Relaxed point defects in CuBaSF (P4/nmm)

Each is one defect in a periodic cell, named by the atoms that it adds and removes. Nearby atoms may have rearranged, and its site needn't be the most stable one. Unless it was free, the lattice is the bulk crystal's, which may come from another functional.

Cu in place of one Ba atom (Ba15Cu17F16S16, charge -1), loosely relaxed in r2SCAN+rVV10:
64
Lattice="-8.1391 -8.1391 0 8.1391 -8.1391 0 0 -8.1391 9.016" pbc="T T T"
Cu -5.034 -7.12 0.012
Cu 7.056 -7.119 0.024
Cu 1.015 -13.981 0.771
Cu -7.123 -8.379 0.794
S -1.061 -13.17 1.232
S 3.096 -13.173 1.231
S -5.039 -9.202 1.229
S 7.076 -9.203 1.229
S -1.013 -9.136 1.319
S 3.05 -9.137 1.319
S -1.015 -5.101 1.316
S 3.054 -5.099 1.316
Ba 1.011 -11.264 2.834
Ba -3.048 -11.185 2.85
Ba 5.096 -11.187 2.849
Ba -7.126 -11.108 2.835
Ba -2.985 -15.26 2.88
Ba -3.115 -7.121 2.877
Ba 1.017 -7.118 2.913
Cu 1.026 -15.247 3.108
F 1.013 -17.164 4.363
F -0.931 -15.256 4.393
F 2.95 -15.256 4.376
F 1.013 -13.347 4.365
F -5.069 -15.258 4.529
F -7.121 -13.182 4.486
F -3.069 -13.214 4.496
F 5.101 -13.217 4.494
F -5.093 -11.178 4.471
F -1.011 -11.198 4.474
F 3.047 -11.201 4.471
F 7.128 -11.18 4.473
F -3.036 -9.16 4.497
F 1.018 -9.193 4.487
F 5.068 -9.163 4.498
F -1.032 -7.119 4.528
Ba -0.98 -17.254 6.041
Ba 3.01 -17.249 6.04
Ba -0.981 -13.261 6.046
Ba 3.013 -13.268 6.044
Ba -5.112 -13.197 6.153
Ba 7.144 -13.197 6.151
Ba -0.994 -9.18 6.154
Ba 3.027 -9.178 6.155
S -3.05 -19.33 7.686
S 1.018 -19.24 7.658
S -7.123 -15.258 7.668
S -3.038 -15.258 7.667
S 1.016 -15.258 7.725
S 5.068 -15.258 7.661
S 1.019 -11.274 7.662
S -3.056 -11.186 7.688
Cu -0.967 -19.27 8.961
Cu 3.004 -19.267 8.959
Cu -2.964 -17.281 8.972
Cu 1.015 -17.295 9.001
Cu 5 -17.267 8.977
Cu -1.015 -15.259 9.007
Cu 3.05 -15.258 9.009
Cu -2.972 -13.237 8.972
Cu 1.018 -13.225 9
Cu 5.01 -13.249 8.978
Cu -0.972 -11.248 8.958
Cu 3.014 -11.247 8.954

Cu in place of one Ba atom (Ba15Cu17F16S16, charge -2, atomic moments summing to 0.7 μB), loosely relaxed in r2SCAN+rVV10:
64
Lattice="-8.1391 -8.1391 0 8.1391 -8.1391 0 0 -8.1391 9.016" pbc="T T T"
Cu 3.054 -7.119 -0.001
Cu 1.016 -14.041 0.923
Cu -7.123 -8.339 0.938
S -1.092 -13.098 1.163
S 3.126 -13.099 1.165
S -5.012 -9.279 1.168
S 7.045 -9.279 1.165
S -1.009 -9.122 1.326
S 3.046 -9.123 1.326
S -1.009 -5.114 1.326
S 3.048 -5.113 1.326
Ba -2.916 -15.258 2.845
Ba 1.016 -11.299 2.828
Ba -3.05 -11.188 2.843
Ba 5.088 -11.189 2.843
Ba -7.123 -11.077 2.831
Ba -3.184 -7.119 2.842
Ba 1.019 -7.118 2.921
Cu 1.044 -15.247 3.057
F 1.014 -17.218 4.46
F -5.043 -15.257 4.505
F -0.966 -15.256 4.479
F 2.993 -15.256 4.471
F 1.015 -13.299 4.455
F -7.122 -13.174 4.477
F -3.069 -13.221 4.487
F 5.099 -13.224 4.486
F -5.089 -11.182 4.472
F -1.014 -11.196 4.471
F 3.048 -11.197 4.472
F 7.123 -11.184 4.472
F -3.039 -9.153 4.485
F 1.017 -9.201 4.475
F 5.07 -9.155 4.486
F -1.059 -7.119 4.504
Ba -0.994 -17.263 6.067
Ba 3.022 -17.261 6.067
Ba -0.992 -13.25 6.069
Ba 3.021 -13.252 6.069
Ba -5.119 -13.202 6.152
Ba 7.149 -13.201 6.152
Ba -0.99 -9.174 6.15
Ba 3.02 -9.174 6.15
S -3.051 -19.326 7.626
S 1.017 -19.232 7.646
S -7.121 -15.259 7.635
S 1.017 -11.28 7.649
S -3.056 -11.185 7.625
S -3.05 -15.255 7.686
S 1.016 -15.256 7.727
S 5.08 -15.255 7.678
Cu -0.983 -11.294 8.949
Cu 3.019 -11.291 8.948
Cu -0.977 -19.22 8.951
Cu 3.011 -19.224 8.95
Cu -2.953 -17.3 8.969
Cu 1.016 -17.291 8.998
Cu 4.988 -17.293 8.97
Cu -5.098 -15.262 8.982
Cu -1.02 -15.259 9.014
Cu 7.125 -15.262 8.988
Cu -2.952 -13.209 8.97
Cu 1.017 -13.221 9.001
Cu 4.989 -13.219 8.971

One Cu vacancy (Ba32Cu31F32S32, charge -1), relaxed in r2SCAN+rVV10:
127
Lattice="8.1391 8.1391 -9.016 8.1391 -8.1391 -9.016 -8.1391 8.1391 -9.016" pbc="T T T"
S 7.103 7.111 -25.748
F 7.127 5.086 -22.538
F 11.19 5.08 -22.536
F 5.086 7.125 -22.539
F 5.086 11.185 -22.538
Ba 7.126 3.047 -20.894
Ba 11.189 3.051 -20.914
Ba 3.053 7.118 -20.905
Ba 7.136 7.132 -20.934
Ba 3.054 11.193 -20.907
Ba 3.052 3.014 -20.807
S 5.103 5.109 -19.328
S 9.163 5.098 -19.324
S 5.101 9.151 -19.333
Cu 1.036 3.034 -18.05
Cu 1.02 11.179 -18.05
Cu 7.189 1.017 -18.039
Cu 11.188 1.021 -18.021
Cu 15.188 1.024 -18.046
Cu 5.055 3.029 -18.044
Cu 9.166 3.05 -18.041
Cu 13.207 3.052 -18.04
Cu 7.118 5.095 -18.013
Cu 3.049 5.161 -18.019
Cu 1.009 7.132 -18.041
Cu 5.097 7.12 -18.029
Cu 3.047 9.161 -18.045
Cu 5.096 11.178 -18.04
Cu 3.064 13.147 -18.011
S 3.051 -1.13 -16.766
S 3.048 3.164 -16.767
S 7.144 -1.029 -16.73
S 11.192 -1.027 -16.724
S -1.045 3.07 -16.737
S 7.142 3.069 -16.738
S 11.19 3.062 -16.72
S -1.025 7.127 -16.717
S 7.136 7.131 -16.722
S 3.052 7.163 -16.729
S 3.054 11.147 -16.725
S -1.024 11.179 -16.734
Ba 1.06 1.018 -15.252
Ba 5.049 1.018 -15.251
Ba 9.155 1.017 -15.155
Ba 13.229 1.017 -15.156
Ba 1.025 5.09 -15.166
Ba 5.081 5.089 -15.163
Ba 1.025 13.218 -15.169
Ba 9.169 5.099 -15.128
Ba 1.021 9.155 -15.148
Ba 5.086 9.154 -15.149
F 1.027 -1.007 -13.56
F 5.081 -1.007 -13.557
F -0.987 1.017 -13.568
F 3.055 1.017 -13.559
F 7.096 1.018 -13.567
F 1.027 3.038 -13.558
F 5.083 3.039 -13.554
F 7.123 -3.054 -13.521
F 11.195 -3.081 -13.475
F 9.16 -1.016 -13.522
F 11.191 1.015 -13.52
F 9.159 3.049 -13.522
F -1.013 5.086 -13.522
F 3.052 5.093 -13.52
F 7.122 5.086 -13.521
F -3.065 7.125 -13.485
F 1.02 7.122 -13.523
F 5.085 7.122 -13.523
F -1.01 9.154 -13.521
F 3.052 9.153 -13.52
F 7.115 9.154 -13.521
F -3.063 11.185 -13.488
F 1.017 11.187 -13.522
F 5.085 11.185 -13.522
Ba 7.115 -5.091 -11.879
Ba 3.053 -1.01 -11.923
Ba 7.109 -1.006 -11.917
Ba -1.003 3.039 -11.917
Ba 3.054 3.042 -11.924
Ba 7.11 3.04 -11.912
Ba -1.012 7.124 -11.879
Ba 3.052 7.12 -11.895
Ba 7.116 7.124 -11.878
Ba -5.087 7.16 -11.788
S 5.078 -3.043 -10.316
S 9.133 -3.026 -10.311
S 1.024 1.017 -10.323
S 5.081 1.011 -10.31
S 9.143 1.014 -10.326
S -3.031 5.063 -10.309
S 1.023 5.078 -10.31
S 5.078 5.075 -10.312
S 9.141 5.065 -10.305
S -2.94 9.156 -10.285
S 1.057 9.155 -10.32
S 5.043 9.151 -10.318
Cu 3.055 -3.046 -9.006
Cu 7.112 -3.044 -8.996
Cu 1.021 -1.005 -9.022
Cu 5.091 -1.023 -9.006
Cu -1.002 1.015 -9.007
Cu 3.047 1.021 -9.017
Cu 7.117 1.003 -9
Cu 1.025 3.044 -9.03
Cu 5.082 3.045 -9.021
Cu -1.017 5.088 -8.996
Cu 3.052 5.077 -9.01
Cu 7.116 5.09 -8.996
Cu -3.073 7.147 -9.017
Cu 1.025 7.124 -9.015
Cu 5.085 7.114 -9.007
Cu -7.1 7.156 -9.028
S 3.053 -1.008 -7.713
S -1.002 3.042 -7.712
S 3.052 3.044 -7.711
Ba 5.075 -3.042 -6.109
Ba 1.03 1.016 -6.099
Ba 5.078 1.016 -6.102
Ba -3.056 5.079 -6.147
Ba 1.032 5.074 -6.112
Ba 5.078 5.074 -6.112
F 3.053 -3.024 -4.458
F 1.03 -1.014 -4.467
F 3.055 1.018 -4.461
F 1.03 3.047 -4.47
S 0.903 1.021 -1.273
